Relaxed structures: amorphous Si76Sc14Mg10 oxynitride with 15% N

A learned potential made each cell by melting and quenching, and set its density. DFT then relaxed only the atoms.

A cell of the glass (Mg3N8O43Sc4Si23), relaxed in r2SCAN:
81
Lattice="10.2942 0 0 0 10.2942 0 0 0 10.2942" pbc="T T T"
Si 9.956 0.076 0.097
O 9.077 1.388 0.531
N 0.672 3.405 0.55
O 5.547 3.469 0.882
Si 9.503 2.838 1.184
Si 2.201 2.989 1.172
O 8.1 3.715 1.271
O 3.513 7.415 1.343
O 0.483 9.851 1.408
O 2.365 1.435 1.652
Mg 8.019 6.522 1.878
Si 6.627 3.615 2.075
Si 1.611 0.207 2.381
O 2.719 3.876 2.451
Si 3.126 7.851 2.833
O 9.659 2.657 2.852
O 6.73 5.132 2.894
O 9.799 7.983 2.906
O 2.669 9.387 2.855
N 7.119 8.257 3.1
O 8.694 0.223 3.161
O 9.545 5.523 3.181
N 6.592 2.616 3.439
O 1.896 6.874 3.383
Si 8.598 8.939 3.497
Si 0.252 6.716 3.629
O 0.888 0.742 3.751
Si 9.67 1.335 3.826
O 4.509 7.819 3.816
Si 3.065 3.762 4.038
Si 5.886 8.8 4.129
O 5.513 0.109 4.245
O 3.941 2.39 4.226
Sc 8.349 3.969 4.212
Si 5.465 1.78 4.393
O 3.927 5.097 4.563
Sc 5.723 5.869 4.697
O 1.757 3.98 4.979
O 8.999 8.929 5.091
N 9.143 2.077 5.262
O 0.323 6.75 5.282
N 6.478 8.083 5.696
O 6.538 4.384 5.766
O 9.011 4.896 5.886
Sc 2.298 5.911 6.02
O 5.652 1.979 6.107
Mg 0.332 3.474 6.206
Si 8.022 8.659 6.327
Si 9.72 6.194 6.582
Si 8.552 1.317 6.675
O 2.458 7.682 6.696
O 7.573 10.25 6.775
Si 6.324 3.285 6.952
O 5.165 6.388 7.021
Si 5.625 7.981 7.238
O 9.836 0.701 7.401
O 0.582 5.374 7.399
N 8.888 7.505 7.371
N 4.539 9.188 7.384
O 2.11 10.286 7.366
O 7.689 2.489 7.468
O 3.082 4.938 7.631
Mg 5.59 0.533 7.702
O 1.232 2.608 7.733
Si 2.923 8.889 7.675
Si 1.03 1.02 7.977
Si 4.541 5.369 8.169
N 5.453 3.927 8.336
O 6.769 8.223 8.423
Sc 1.517 4.375 9.038
Si 8.287 7.864 9.065
O 2.721 8.376 9.241
O 5.195 1.475 9.3
O 0.901 0.614 9.518
O 4.419 6.284 9.496
O 9.026 9.253 9.639
Si 4.894 2.944 9.758
O 3.238 3.258 10.128
O 1.869 5.993 10.064
Si 3.067 7.04 10.105
O 8.238 6.816 10.242

A cell of the glass (Mg3N8O43Sc4Si23), relaxed in r2SCAN:
81
Lattice="10.2942 0 0 0 10.2942 0 0 0 10.2942" pbc="T T T"
O 0.768 1.484 0.607
O 6.611 1.727 0.904
Si 7.922 2.716 0.918
Sc 9.025 7.995 0.982
N 4.148 7.175 1.104
Si 2.58 6.385 1.33
O 9.647 9.72 1.62
O 7.415 4.031 1.671
Si 10.206 0.901 1.884
O 8.931 1.976 2.042
O 1.372 7.307 1.991
O 6.78 8.398 2.039
O 8.63 6.318 2.16
O 2.752 5.142 2.343
Si 5.436 7.377 2.319
Si 7.552 5.248 2.713
O 6.048 5.934 2.687
O 0.806 0.947 3.25
O 6.879 0.395 3.63
Si 1.136 7.467 3.589
Si 6.648 9.116 3.568
O 1.364 3.349 3.71
N 5.089 8.308 3.723
Si 2.175 4.717 3.798
O 10.081 8.138 4.076
O 2.404 8.251 4.115
O 7.677 4.444 4.185
Sc 7.737 2.01 4.334
O 1.189 5.964 4.278
Si 0.813 2.011 4.512
O 7.598 8.387 4.655
O 3.469 4.774 4.76
Si 3.806 8.624 4.77
O 3.785 10.234 4.84
O 9.549 2.012 4.993
O 4.509 2.413 5.244
Si 9.031 8.125 5.357
Si 3.552 1.186 5.813
N 1.922 1.739 5.88
Si 4.267 3.905 5.859
O 8.986 6.563 5.903
Sc 7.572 5.149 6.133
O 3.827 7.856 6.22
O 6.973 1.377 6.284
O 0.836 4.103 6.25
Mg 0.532 5.919 6.255
O 5.592 4.641 6.387
O 9.492 9.074 6.522
Si 1.768 3.111 7.01
Si 6.014 0.424 7.198
O 3.308 3.708 7.176
O 8.583 3.766 7.19
N 4.299 0.665 7.294
O 6.44 9.102 7.29
N 1.653 6.839 7.661
Si 3.21 7.441 7.668
Sc 8.378 1.858 7.903
Mg 5.441 4.766 8.427
O 7.318 5.467 8.449
Mg 10.01 9.057 8.361
O 1.244 2.803 8.528
O 9.846 0.751 8.613
O 4.332 6.45 8.591
Si 8.598 4.501 8.726
Si 3.554 0.069 8.768
O 1.989 0.386 8.818
N 6.687 0.653 8.802
O 9.988 5.362 8.86
N 3.518 8.671 8.855
Si 6.922 9.193 8.887
Si 0.902 6.44 9.141
O 5.416 3.059 9.2
Si 0.854 1.432 9.294
O 8.344 8.765 9.408
N 8.504 3.093 9.669
O 0.23 7.742 9.814
Si 4.502 7.652 9.774
O 5.971 8.272 9.824
Si 5.699 1.662 9.857
O 4.354 0.719 10.031
O 2.025 5.874 10.204

A cell of the glass (Mg3N7O44Sc5Si22), relaxed in r2SCAN:
81
Lattice="10.2793 0 0 0 10.2793 0 0 0 10.2793" pbc="T T T"
O 1.998 10.222 0.021
O 8.842 2.955 0.418
Sc 9.964 6.578 0.474
O 9.977 8.724 0.512
O 5.514 3.313 0.556
Si 3.198 0.611 0.769
O 6.987 1.156 0.768
Si 7.113 7.708 1.17
N 0.491 4.552 1.339
Si 4.19 8.276 1.269
O 8.189 6.521 1.36
O 2.582 1.947 1.458
Si 8.201 1.983 1.543
O 3.035 7.145 1.61
O 5.586 7.621 1.79
O 7.737 9.041 1.837
Si 9.306 9.481 1.769
O 9.303 0.831 1.875
O 3.856 9.796 1.902
O 3.332 4.478 2.265
Mg 5.673 3.424 2.605
Si 2.91 2.92 2.713
O 7.558 2.819 2.77
Si 2.897 5.994 2.754
Si 0.553 4.372 3.008
O 10.072 8.937 3.105
O 4.264 2.246 3.278
O 1.358 5.886 3.356
N 1.501 3.079 3.706
O 9.616 4.623 4.011
O 5.87 4.748 4.011
O 3.787 6.406 3.997
O 2.248 9.306 4.037
Sc 3.794 0.306 4.136
Mg 7.749 4.234 4.358
Si 0.718 9.462 4.353
O 0.245 0.727 4.812
Si 4.964 5.748 4.884
O 8.207 6.456 4.879
Sc 10.142 6.564 4.866
Si 1.318 2.016 5.115
O 5.319 10.085 5.117
O 2.744 1.397 5.375
O 5.748 7.057 5.386
O 0.095 8.527 5.551
Si 7.255 7.266 5.894
O 7.495 8.87 5.898
O 4.268 5.06 6.189
Mg 9.129 10.074 6.279
O 7.349 3.743 6.357
Si 6.294 9.977 6.361
O 0.714 2.673 6.497
N 7.408 0.908 6.62
O 10.237 5.799 6.715
Si 7.366 2.38 7.3
N 7.547 6.722 7.441
Sc 8.524 4.945 7.566
Si 3.874 5.546 7.686
O 5.456 9.44 7.688
O 0.033 0.452 7.824
O 2.281 5.651 7.814
Si 0.107 2.074 7.908
O 2.767 8.881 7.866
O 8.876 2.723 7.955
Si 0.747 5.944 8.146
N 4.783 6.904 8.188
Si 4.239 8.547 8.353
N 6.284 2.547 8.646
O 4.239 4.37 8.745
Si 6.437 6.771 8.669
O 0.614 7.339 8.931
Sc 1.105 9.296 8.907
N 9.968 5.043 9.173
O 0.779 2.639 9.284
Si 5.666 3.985 9.325
O 6.705 5.216 9.269
O 6.865 7.813 9.831
O 4.251 8.636 9.998
O 4.465 1.015 10.106
Si 5.859 1.778 10.116
Si 10.223 3.717 10.253

A cell of the glass (Mg3N8O43Sc4Si23), relaxed in r2SCAN:
81
Lattice="10.2942 0 0 0 10.2942 0 0 0 10.2942" pbc="T T T"
N 10.245 5.453 0.23
Sc 4.482 9.811 0.206
O 8.887 0.48 0.361
Si 10.01 7.134 0.651
O 10.012 2.867 0.763
Sc 6.738 6.671 0.766
Si 5.906 2.504 1.047
O 5.47 8.159 1.046
O 0.935 9.977 1.145
O 5.123 1.134 1.165
Si 8.927 1.759 1.358
O 7.476 2.403 1.393
O 3.038 8.863 1.376
Si 0.135 4.27 1.516
O 8.603 7.294 1.487
O 0.846 7.432 1.798
O 1.689 4.22 1.987
O 5.391 3.688 2.066
Si 1.572 8.878 2.24
Sc 4.132 7.407 2.283
O 9.402 1.342 2.827
O 9.539 4.386 2.878
N 6.117 6.21 2.937
O 3.665 5.352 3.238
Si 5.27 4.741 3.276
Mg 9.317 7.681 3.358
O 0.291 9.3 3.394
Si 2.397 4.238 3.46
O 2.538 8.258 3.595
O 3.186 2.952 3.935
Si 10.089 0.472 4.003
O 4.977 8.229 4.066
Si 6.288 7.233 4.312
Si 9.885 4.821 4.457
O 7.603 8.236 4.468
O 1.23 4.577 4.559
O 9.512 6.328 4.631
O 0.976 1.242 4.706
O 5.641 4.2 4.777
Si 3.557 8.731 4.802
O 8.873 0.09 5.011
O 3.599 10.278 5.034
Sc 2.767 1.674 5.358
O 9.072 3.878 5.589
O 6.148 6.508 5.75
Si 8.034 9.254 5.765
O 3.42 7.825 6.113
Si 5.71 4.989 6.223
N 6.663 9.778 6.592
O 4.261 5.004 6.938
O 9.051 8.553 6.853
O 5.08 1.876 7.026
Si 8.278 3.52 6.97
O 7.831 1.955 7.077
Si 6.44 1.092 7.301
O 2.088 1.742 7.361
N 6.839 4.393 7.39
Si 3.297 8.099 7.724
O 2.101 9.235 7.806
O 9.439 3.777 8.239
O 9.22 6.301 8.187
Si 6.186 9.112 8.152
Si 8.922 7.877 8.319
Si 2.049 0.442 8.365
O 2.747 6.69 8.351
Mg 1.079 3.091 8.492
Si 3.691 5.358 8.488
N 4.644 8.675 8.512
Mg 4.087 2.4 8.635
O 6.339 0.355 8.829
O 2.794 4.008 8.81
O 7.346 8.101 8.785
O 0.557 0.651 9.024
Si 6.287 4.536 9.121
Si 9.088 5.092 9.278
O 3.208 0.795 9.426
N 5.05 5.604 9.463
O 5.747 3.027 9.741
N 9.933 8.351 9.662
N 7.618 5.007 10.021
Si 10.221 9.978 10.195

A cell of the glass (Mg3N8O43Sc4Si23), relaxed in r2SCAN:
81
Lattice="10.2942 0 0 0 10.2942 0 0 0 10.2942" pbc="T T T"
O 10.034 0.201 0.001
O 2.903 4.422 0.041
Sc 2.615 2.504 0.083
O 4.77 9.263 0.135
Si 4.863 0.551 0.542
O 9.32 2.768 0.611
Si 3.802 5.549 0.72
Si 8.079 3.815 0.786
O 1.303 8.504 0.9
O 6.361 0.788 1.094
O 8.363 5.333 1.134
Si 10.029 1.386 1.172
O 6.258 7.473 1.291
N 1.334 1.614 1.617
O 4.839 4.653 1.625
O 3.846 1.216 1.723
O 2.936 6.553 1.651
N 7.055 3.223 2.069
Si 1.729 7.497 2.13
Si 7.202 1.544 2.247
N 8.811 0.889 2.291
Sc 7.679 6.738 2.385
O 0.402 6.704 2.614
Si 2.523 1.457 2.783
Si 5.876 4.271 2.828
O 8.16 8.582 3.284
O 6.242 5.727 3.462
O 2.255 8.215 3.483
Si 8.304 10.144 3.524
O 6.886 0.8 3.731
O 2.602 2.832 3.693
O 2.621 0.35 3.96
O 0.589 4.553 4.052
Si 0.002 6.039 4.069
O 5.47 3.511 4.213
O 8.677 6.154 4.17
O 0.336 2.04 4.555
Si 1.38 3.302 4.682
Si 2.705 9.207 4.66
O 9.256 10.087 4.889
Mg 5.093 5.612 5.141
O 3.232 5.109 5.235
O 4.171 8.887 5.216
O 0.37 6.953 5.334
Sc 8.562 7.901 5.33
Si 9.658 1.252 5.575
Sc 6.454 2.449 5.578
O 6.75 8.513 5.738
O 8.301 2.027 5.777
O 1.672 9.199 6.013
N 1.548 3.539 6.439
Si 5.279 8.45 6.388
Si 2.716 4.751 6.679
N 4.985 6.871 6.862
N 0.235 1.096 7.033
O 5.177 1.809 6.961
O 6.852 3.942 7.098
Mg 0.888 7.47 7.079
O 9.109 7.956 7.314
Si 1.448 10.235 7.302
O 2.847 0.654 7.524
Si 0.552 2.726 7.637
O 2.387 6.171 7.61
O 5.047 9.552 7.602
O 4.043 4.508 7.749
O 9.46 3.571 7.838
Si 4.422 0.719 7.901
Si 4.1 6.199 8.086
Si 8.039 4.274 8.151
Mg 5.464 3.201 8.448
O 8.301 5.837 8.444
O 1.116 9.11 8.511
Si 8.359 7.448 8.668
O 1.317 2.526 9.001
O 6.881 7.996 9.086
N 4.482 1.482 9.455
O 7.319 3.69 9.56
N 4.524 6.54 9.716
O 9.438 7.903 9.836
Si 0.31 9.023 10.01
Si 5.638 7.858 10.189

A cell of the glass (Mg3N8O43Sc4Si23), relaxed in r2SCAN:
81
Lattice="10.2942 0 0 0 10.2942 0 0 0 10.2942" pbc="T T T"
O 2.544 1.205 0.245
Si 6.803 2.148 0.441
O 0.19 4.937 0.526
Si 3.9 2.008 0.844
O 7.426 6.248 0.785
O 5.02 8.075 0.773
O 7.249 3.647 0.93
N 3.588 3.66 1.022
Mg 0.713 1.445 1.147
O 0.35 8.466 1.126
O 6.869 1.098 1.714
Si 7.513 5.055 1.839
O 3.671 6.256 2.011
Si 4.067 7.825 2.03
O 2.765 8.797 1.975
Si 0.164 4.484 2.073
O 4.286 1.194 2.21
O 0.127 2.868 2.303
Si 3.197 4.746 2.269
Si 1.22 9.001 2.411
O 0.813 0.255 2.703
O 1.623 4.885 2.71
N 9.002 5.119 2.771
Si 5.747 1.304 2.957
O 6.384 5.307 3.032
O 6.006 2.902 3.122
O 4.782 8.14 3.453
O 0.899 8.019 3.64
O 3.937 4.432 3.791
Si 5.592 4.209 3.944
Sc 0.064 1.908 4.117
N 5.965 0.763 4.508
Si 9.06 5.012 4.524
O 8.958 3.422 4.789
O 0.175 5.768 4.897
Si 5.307 7.899 4.947
O 6.937 8.046 4.944
O 8.907 0.742 4.954
Si 0.635 7.355 5.085
Mg 7.383 2.196 5.178
O 1.504 2.615 5.283
O 6.091 3.904 5.447
O 4.849 6.447 5.529
Sc 2.999 5.452 5.644
O 8.099 5.879 5.592
O 3.452 0.906 5.683
Si 4.972 0.357 5.776
N 9.589 8.296 5.758
O 0.898 0.184 5.931
O 1.999 7.128 5.892
Si 8.082 7.487 5.915
O 4.804 9.041 5.98
Si 9.61 10.04 6.028
Si 2.026 1.392 6.194
Mg 5.627 5.198 6.88
O 5.603 0.978 7.212
O 3.708 4.607 7.214
N 8.778 0.087 7.545
O 9.56 2.611 7.469
O 7.601 7.802 7.492
N 1.984 1.713 7.884
Si 0.661 2.741 8.404
Si 7.916 9.178 8.351
O 1.037 4.322 8.497
Si 9.016 1.496 8.579
O 3.79 10.143 8.743
Si 5.285 0.508 8.753
O 5.555 5.724 8.825
O 6.424 9.55 8.982
Si 2.302 0.452 9.055
O 0.276 6.96 9.141
Sc 3.895 4.71 9.229
O 1.231 9.505 9.178
O 7.638 1.697 9.401
N 10.289 1.784 9.65
Si 1.015 5.574 9.579
O 8.847 8.783 9.623
O 2.545 5.944 9.812
Si 0.158 8.429 9.829
Sc 6.28 7.225 9.901
N 5.218 1.797 9.979
